Relaxed structures from a DFT study of the reaction Cl* + H* → HCl(g) (recombinative desorption) at neighbouring atoms of two dimers in one row (Si-Cl and Si-H) on otherwise clean Si(001)-2×1, with one P atom as the first atom's partner in its dimer

They can include metastable forms and reference structures, such as a clean host or a free molecule. Learned potentials proposed many of the starting structures, and made any amorphous part.

A slab (ClH33PSi111, net moment 1 μB), relaxed in r2SCAN+rVV10 with the first 64 atoms held:
146
Lattice="15.3748 0 0 0 15.3748 0 0 0 22.5" pbc="T T F"
H 1.922 0.789 6
H 5.766 0.789 6
H 9.609 0.789 6
H 13.453 0.789 6
H 1.922 3.055 6
H 5.766 3.055 6
H 9.609 3.055 6
H 13.453 3.055 6
H 1.922 4.633 6
H 5.766 4.633 6
H 9.609 4.633 6
H 13.453 4.633 6
H 1.922 6.899 6
H 5.766 6.899 6
H 9.609 6.899 6
H 13.453 6.899 6
H 1.922 8.476 6
H 5.766 8.476 6
H 9.609 8.476 6
H 13.453 8.476 6
H 1.922 10.742 6
H 5.766 10.742 6
H 9.609 10.742 6
H 13.453 10.742 6
H 1.922 12.32 6
H 5.766 12.32 6
H 9.609 12.32 6
H 13.453 12.32 6
H 1.922 14.586 6
H 5.766 14.586 6
H 9.609 14.586 6
H 13.453 14.586 6
Si 1.922 1.922 6.968
Si 5.766 1.922 6.968
Si 9.609 1.922 6.968
Si 13.453 1.922 6.968
Si 1.922 5.766 6.968
Si 5.766 5.766 6.968
Si 9.609 5.766 6.968
Si 13.453 5.766 6.968
Si 1.922 9.609 6.968
Si 5.766 9.609 6.968
Si 9.609 9.609 6.968
Si 13.453 9.609 6.968
Si 1.922 13.453 6.968
Si 5.766 13.453 6.968
Si 9.609 13.453 6.968
Si 13.453 13.453 6.968
Si 0 1.922 8.327
Si 3.844 1.922 8.327
Si 7.687 1.922 8.327
Si 11.531 1.922 8.327
Si 0 5.766 8.327
Si 3.844 5.766 8.327
Si 7.687 5.766 8.327
Si 11.531 5.766 8.327
Si 0 9.609 8.327
Si 3.844 9.609 8.327
Si 7.687 9.609 8.327
Si 11.531 9.609 8.327
Si 0 13.453 8.327
Si 3.844 13.453 8.327
Si 7.687 13.453 8.327
Si 11.531 13.453 8.327
Si 3.867 0 9.689
Si 7.633 -0.001 9.69
Si 11.543 0.001 9.69
Si 15.315 0.002 9.68
Si 3.903 3.843 9.682
Si 7.668 3.841 9.682
Si 11.589 3.844 9.685
Si 15.348 3.846 9.693
Si 3.861 7.687 9.685
Si 7.627 7.69 9.675
Si 11.559 7.688 9.675
Si 15.322 7.686 9.675
Si 3.905 11.531 9.682
Si 7.663 11.533 9.682
Si 11.587 11.53 9.682
Si 15.351 11.528 9.691
Si 1.894 0 10.939
Si 1.949 3.845 10.941
Si 9.633 3.839 10.942
Si 1.894 7.686 10.944
Si 9.589 7.702 10.918
Si 1.95 11.529 10.941
Si 9.63 11.544 10.936
Si 9.584 15.373 10.967
Si 13.428 0.007 11.135
Si 5.792 3.837 11.138
Si 5.744 7.688 11.133
Si 13.441 7.679 11.126
Si 5.789 11.532 11.143
Si 13.467 3.854 11.159
Si 13.466 11.518 11.15
Si 5.746 15.371 11.15
Si 9.634 5.78 12.219
Si 9.606 9.621 12.234
Si 1.924 1.922 12.266
Si 9.612 1.929 12.291
Si 1.921 5.764 12.272
Si 1.924 9.609 12.27
Si 9.582 13.444 12.283
Si 1.926 13.453 12.266
Si 5.758 5.765 12.535
Si 5.768 9.601 12.545
Si 13.47 13.456 12.534
Si 5.77 1.922 12.559
Si 13.452 1.923 12.557
Si 13.437 5.787 12.568
Si 13.454 9.58 12.551
Si 5.778 13.45 12.563
Si 7.819 5.788 13.733
Si 11.388 9.512 13.745
Si 0.11 1.814 13.802
Si 7.793 1.808 13.832
Si 3.736 2.028 13.804
Si 11.433 2.052 13.824
Si 3.74 5.655 13.807
Si 11.365 5.791 13.776
Si 0.103 5.875 13.808
Si 0.108 9.492 13.808
Si 7.824 9.615 13.754
Si 3.742 9.715 13.803
Si 3.741 13.344 13.801
Si 11.445 13.393 13.773
Si 7.811 13.496 13.816
Si 0.113 13.56 13.801
Si 0.99 3.846 14.538
Si 8.734 3.811 14.548
Si 2.861 7.686 14.541
Si 0.987 11.526 14.536
Si 2.853 15.372 14.536
Si 10.517 0.023 14.557
Si 8.588 7.692 14.904
Si 10.777 11.461 14.94
P 10.911 7.674 15.047
Si 8.384 11.533 14.995
Si 10.945 3.923 15.219
Si 8.301 15.344 15.237
Si 0.629 0 15.263
Si 3.216 3.841 15.266
Si 0.64 7.683 15.268
Si 3.212 11.53 15.259
H 7.866 11.49 16.392
Cl 7.871 7.674 16.853

A slab (H32PSi111, net moment 1 μB), relaxed in r2SCAN+rVV10 with the first 64 atoms held:
144
Lattice="15.3748 0 0 0 15.3748 0 0 0 22.5" pbc="T T F"
H 1.922 0.789 6
H 5.766 0.789 6
H 9.609 0.789 6
H 13.453 0.789 6
H 1.922 3.055 6
H 5.766 3.055 6
H 9.609 3.055 6
H 13.453 3.055 6
H 1.922 4.633 6
H 5.766 4.633 6
H 9.609 4.633 6
H 13.453 4.633 6
H 1.922 6.899 6
H 5.766 6.899 6
H 9.609 6.899 6
H 13.453 6.899 6
H 1.922 8.476 6
H 5.766 8.476 6
H 9.609 8.476 6
H 13.453 8.476 6
H 1.922 10.742 6
H 5.766 10.742 6
H 9.609 10.742 6
H 13.453 10.742 6
H 1.922 12.32 6
H 5.766 12.32 6
H 9.609 12.32 6
H 13.453 12.32 6
H 1.922 14.586 6
H 5.766 14.586 6
H 9.609 14.586 6
H 13.453 14.586 6
Si 1.922 1.922 6.968
Si 5.766 1.922 6.968
Si 9.609 1.922 6.968
Si 13.453 1.922 6.968
Si 1.922 5.766 6.968
Si 5.766 5.766 6.968
Si 9.609 5.766 6.968
Si 13.453 5.766 6.968
Si 1.922 9.609 6.968
Si 5.766 9.609 6.968
Si 9.609 9.609 6.968
Si 13.453 9.609 6.968
Si 1.922 13.453 6.968
Si 5.766 13.453 6.968
Si 9.609 13.453 6.968
Si 13.453 13.453 6.968
Si 0 1.922 8.327
Si 3.844 1.922 8.327
Si 7.687 1.922 8.327
Si 11.531 1.922 8.327
Si 0 5.766 8.327
Si 3.844 5.766 8.327
Si 7.687 5.766 8.327
Si 11.531 5.766 8.327
Si 0 9.609 8.327
Si 3.844 9.609 8.327
Si 7.687 9.609 8.327
Si 11.531 9.609 8.327
Si 0 13.453 8.327
Si 3.844 13.453 8.327
Si 7.687 13.453 8.327
Si 11.531 13.453 8.327
Si 3.866 0 9.687
Si 7.632 0.001 9.685
Si 11.55 0.003 9.682
Si 15.317 0.002 9.679
Si 3.904 3.843 9.681
Si 7.671 3.841 9.683
Si 11.592 3.844 9.684
Si 15.35 3.846 9.691
Si 3.86 7.687 9.686
Si 7.626 7.688 9.674
Si 11.557 7.687 9.675
Si 15.319 7.686 9.675
Si 3.906 11.531 9.684
Si 7.668 11.532 9.686
Si 11.579 11.53 9.691
Si 15.348 11.528 9.692
Si 1.895 0.001 10.939
Si 9.589 0.002 10.946
Si 1.95 3.844 10.94
Si 9.636 3.835 10.943
Si 1.892 7.686 10.943
Si 9.585 7.692 10.917
Si 1.949 11.531 10.941
Si 9.624 11.535 10.96
Si 5.745 -0.001 11.146
Si 13.43 0.009 11.133
Si 5.792 3.838 11.136
Si 5.744 7.688 11.135
Si 13.439 7.679 11.127
Si 5.793 11.534 11.147
Si 13.47 3.854 11.156
Si 13.463 11.521 11.155
Si 9.636 5.773 12.225
Si 1.924 1.922 12.266
Si 9.615 1.92 12.282
Si 1.919 5.764 12.271
Si 1.919 9.609 12.269
Si 9.605 9.6 12.252
Si 1.926 13.454 12.267
Si 9.588 13.46 12.275
Si 5.754 5.764 12.535
Si 5.759 9.601 12.549
Si 13.472 13.462 12.536
Si 5.771 1.924 12.557
Si 13.454 1.923 12.555
Si 13.438 5.784 12.567
Si 13.453 9.58 12.555
Si 5.775 13.456 12.562
Si 7.809 5.782 13.739
Si 0.11 1.814 13.803
Si 7.798 1.81 13.82
Si 3.738 2.03 13.803
Si 11.434 2.059 13.822
Si 3.736 5.656 13.805
Si 11.371 5.779 13.775
Si 0.102 5.876 13.808
Si 0.107 9.493 13.81
Si 11.391 9.494 13.754
Si 7.804 9.59 13.775
Si 3.734 9.717 13.804
Si 3.74 13.347 13.802
Si 11.442 13.424 13.772
Si 0.114 13.564 13.803
Si 7.809 13.556 13.808
Si 2.855 0 14.538
Si 0.99 3.846 14.537
Si 8.737 3.811 14.536
Si 2.857 7.687 14.54
Si 0.986 11.528 14.536
Si 10.509 0.047 14.566
Si 8.462 11.555 14.824
Si 8.608 7.673 14.883
Si 10.763 11.472 14.882
P 10.915 7.658 15.052
Si 10.947 3.921 15.226
Si 0.631 0.002 15.266
Si 3.215 3.842 15.265
Si 0.637 7.683 15.269
Si 3.211 11.533 15.26
Si 8.29 15.373 15.267

A slab (H32PSi111, net moment 1 μB), relaxed in r2SCAN+rVV10 with the first 64 atoms held:
144
Lattice="15.3748 0 0 0 15.3748 0 0 0 22.5" pbc="T T F"
H 1.922 0.789 6
H 5.766 0.789 6
H 9.609 0.789 6
H 13.453 0.789 6
H 1.922 3.055 6
H 5.766 3.055 6
H 9.609 3.055 6
H 13.453 3.055 6
H 1.922 4.633 6
H 5.766 4.633 6
H 9.609 4.633 6
H 13.453 4.633 6
H 1.922 6.899 6
H 5.766 6.899 6
H 9.609 6.899 6
H 13.453 6.899 6
H 1.922 8.476 6
H 5.766 8.476 6
H 9.609 8.476 6
H 13.453 8.476 6
H 1.922 10.742 6
H 5.766 10.742 6
H 9.609 10.742 6
H 13.453 10.742 6
H 1.922 12.32 6
H 5.766 12.32 6
H 9.609 12.32 6
H 13.453 12.32 6
H 1.922 14.586 6
H 5.766 14.586 6
H 9.609 14.586 6
H 13.453 14.586 6
Si 1.922 1.922 6.968
Si 5.766 1.922 6.968
Si 9.609 1.922 6.968
Si 13.453 1.922 6.968
Si 1.922 5.766 6.968
Si 5.766 5.766 6.968
Si 9.609 5.766 6.968
Si 13.453 5.766 6.968
Si 1.922 9.609 6.968
Si 5.766 9.609 6.968
Si 9.609 9.609 6.968
Si 13.453 9.609 6.968
Si 1.922 13.453 6.968
Si 5.766 13.453 6.968
Si 9.609 13.453 6.968
Si 13.453 13.453 6.968
Si 0 1.922 8.327
Si 3.844 1.922 8.327
Si 7.687 1.922 8.327
Si 11.531 1.922 8.327
Si 0 5.766 8.327
Si 3.844 5.766 8.327
Si 7.687 5.766 8.327
Si 11.531 5.766 8.327
Si 0 9.609 8.327
Si 3.844 9.609 8.327
Si 7.687 9.609 8.327
Si 11.531 9.609 8.327
Si 0 13.453 8.327
Si 3.844 13.453 8.327
Si 7.687 13.453 8.327
Si 11.531 13.453 8.327
Si 3.908 0 9.682
Si 7.672 0 9.687
Si 11.592 0 9.682
Si 15.358 0 9.686
Si 3.865 3.844 9.689
Si 7.629 3.843 9.688
Si 11.549 3.842 9.682
Si 15.311 3.845 9.683
Si 3.908 7.687 9.683
Si 7.656 7.687 9.675
Si 11.588 7.687 9.678
Si 15.363 7.688 9.681
Si 3.865 11.53 9.689
Si 7.628 11.532 9.687
Si 11.55 11.532 9.682
Si 15.311 11.53 9.683
Si 1.954 0 10.941
Si 9.64 0 10.943
Si 1.892 3.844 10.94
Si 9.588 3.829 10.945
Si 1.954 7.688 10.942
Si 9.623 7.687 10.921
Si 1.892 11.531 10.94
Si 9.588 11.545 10.945
Si 5.794 0.001 11.144
Si 13.478 0 11.141
Si 13.42 3.846 11.142
Si 5.791 7.687 11.147
Si 13.481 7.688 11.126
Si 13.421 11.53 11.143
Si 5.743 3.845 11.152
Si 5.742 11.529 11.152
Si 9.579 5.766 12.233
Si 9.579 9.609 12.233
Si 1.921 1.923 12.268
Si 9.617 1.914 12.276
Si 1.92 5.765 12.268
Si 1.92 9.61 12.269
Si 1.921 13.452 12.268
Si 9.617 13.46 12.275
Si 13.449 1.923 12.549
Si 13.456 5.78 12.542
Si 13.455 9.597 12.543
Si 5.765 1.919 12.558
Si 5.771 5.771 12.564
Si 5.771 9.604 12.562
Si 5.765 13.456 12.557
Si 13.449 13.451 12.551
Si 11.39 5.874 13.735
Si 11.389 9.502 13.736
Si 3.732 1.817 13.809
Si 11.428 1.82 13.81
Si 0.101 2.031 13.799
Si 7.799 2.012 13.805
Si 0.103 5.66 13.803
Si 7.822 5.681 13.787
Si 3.734 5.873 13.808
Si 3.735 9.503 13.807
Si 0.103 9.714 13.804
Si 7.822 9.694 13.786
Si 0.103 13.343 13.799
Si 7.799 13.36 13.803
Si 3.733 13.561 13.808
Si 11.427 13.553 13.811
Si 0.978 0 14.537
Si 8.702 -0.001 14.545
Si 2.839 3.846 14.539
Si 0.988 7.687 14.541
Si 2.845 11.532 14.539
Si 10.537 3.85 14.552
Si 10.531 11.525 14.553
Si 8.543 7.687 14.751
P 10.835 7.688 15.051
Si 8.322 3.848 15.216
Si 8.314 11.526 15.219
Si 3.2 0.002 15.262
Si 10.924 0 15.273
Si 0.612 3.843 15.264
Si 3.21 7.688 15.264
Si 0.617 11.531 15.263

A slab (H32PSi111, net moment 1 μB), relaxed in r2SCAN+rVV10 with the first 64 atoms held:
144
Lattice="15.3748 0 0 0 15.3748 0 0 0 22.5" pbc="T T F"
H 1.922 0.789 6
H 5.766 0.789 6
H 9.609 0.789 6
H 13.453 0.789 6
H 1.922 3.055 6
H 5.766 3.055 6
H 9.609 3.055 6
H 13.453 3.055 6
H 1.922 4.633 6
H 5.766 4.633 6
H 9.609 4.633 6
H 13.453 4.633 6
H 1.922 6.899 6
H 5.766 6.899 6
H 9.609 6.899 6
H 13.453 6.899 6
H 1.922 8.476 6
H 5.766 8.476 6
H 9.609 8.476 6
H 13.453 8.476 6
H 1.922 10.742 6
H 5.766 10.742 6
H 9.609 10.742 6
H 13.453 10.742 6
H 1.922 12.32 6
H 5.766 12.32 6
H 9.609 12.32 6
H 13.453 12.32 6
H 1.922 14.586 6
H 5.766 14.586 6
H 9.609 14.586 6
H 13.453 14.586 6
Si 1.922 1.922 6.968
Si 5.766 1.922 6.968
Si 9.609 1.922 6.968
Si 13.453 1.922 6.968
Si 1.922 5.766 6.968
Si 5.766 5.766 6.968
Si 9.609 5.766 6.968
Si 13.453 5.766 6.968
Si 1.922 9.609 6.968
Si 5.766 9.609 6.968
Si 9.609 9.609 6.968
Si 13.453 9.609 6.968
Si 1.922 13.453 6.968
Si 5.766 13.453 6.968
Si 9.609 13.453 6.968
Si 13.453 13.453 6.968
Si 0 1.922 8.327
Si 3.844 1.922 8.327
Si 7.687 1.922 8.327
Si 11.531 1.922 8.327
Si 0 5.766 8.327
Si 3.844 5.766 8.327
Si 7.687 5.766 8.327
Si 11.531 5.766 8.327
Si 0 9.609 8.327
Si 3.844 9.609 8.327
Si 7.687 9.609 8.327
Si 11.531 9.609 8.327
Si 0 13.453 8.327
Si 3.844 13.453 8.327
Si 7.687 13.453 8.327
Si 11.531 13.453 8.327
Si 3.864 0 9.688
Si 7.628 0 9.685
Si 11.548 0 9.685
Si 15.312 0 9.682
Si 3.905 3.843 9.682
Si 7.671 3.841 9.684
Si 11.591 3.844 9.685
Si 15.35 3.846 9.69
Si 3.858 7.687 9.686
Si 7.622 7.687 9.672
Si 11.556 7.687 9.677
Si 15.315 7.687 9.678
Si 3.905 11.532 9.682
Si 7.671 11.534 9.684
Si 11.591 11.531 9.685
Si 15.351 11.529 9.69
Si 1.892 0 10.94
Si 9.582 0 10.946
Si 1.95 3.844 10.939
Si 9.636 3.836 10.946
Si 1.889 7.687 10.943
Si 9.58 7.687 10.914
Si 1.95 11.531 10.94
Si 9.636 11.539 10.947
Si 5.743 0 11.147
Si 13.425 0 11.142
Si 5.795 3.838 11.14
Si 5.742 7.687 11.134
Si 13.435 7.687 11.134
Si 5.795 11.536 11.14
Si 13.471 3.853 11.154
Si 13.471 11.521 11.155
Si 9.635 5.774 12.233
Si 9.635 9.601 12.233
Si 1.925 1.923 12.266
Si 9.615 1.917 12.279
Si 1.92 5.764 12.27
Si 1.92 9.611 12.269
Si 1.925 13.452 12.267
Si 9.615 13.457 12.28
Si 5.756 5.767 12.539
Si 5.756 9.606 12.54
Si 5.773 1.922 12.56
Si 13.456 1.922 12.551
Si 13.44 5.784 12.563
Si 13.44 9.59 12.564
Si 5.773 13.452 12.56
Si 13.456 13.452 12.551
Si 0.11 1.814 13.802
Si 7.804 1.803 13.819
Si 3.739 2.03 13.804
Si 11.435 2.04 13.811
Si 3.736 5.656 13.805
Si 7.811 5.79 13.751
Si 11.378 5.79 13.775
Si 0.102 5.875 13.806
Si 0.102 9.498 13.806
Si 7.81 9.584 13.751
Si 11.378 9.585 13.775
Si 3.735 9.72 13.805
Si 3.74 13.345 13.805
Si 11.435 13.336 13.812
Si 0.109 13.558 13.802
Si 7.803 13.571 13.82
Si 2.854 0 14.536
Si 0.989 3.846 14.538
Si 8.731 3.81 14.541
Si 2.857 7.688 14.538
Si 0.989 11.527 14.538
Si 8.73 11.564 14.541
Si 10.554 0.001 14.56
Si 8.647 7.687 14.869
P 10.939 7.687 15.028
Si 10.943 3.913 15.205
Si 10.942 11.462 15.204
Si 0.631 -0.001 15.261
Si 8.327 0 15.277
Si 3.215 3.842 15.265
Si 0.637 7.686 15.263
Si 3.215 11.533 15.266
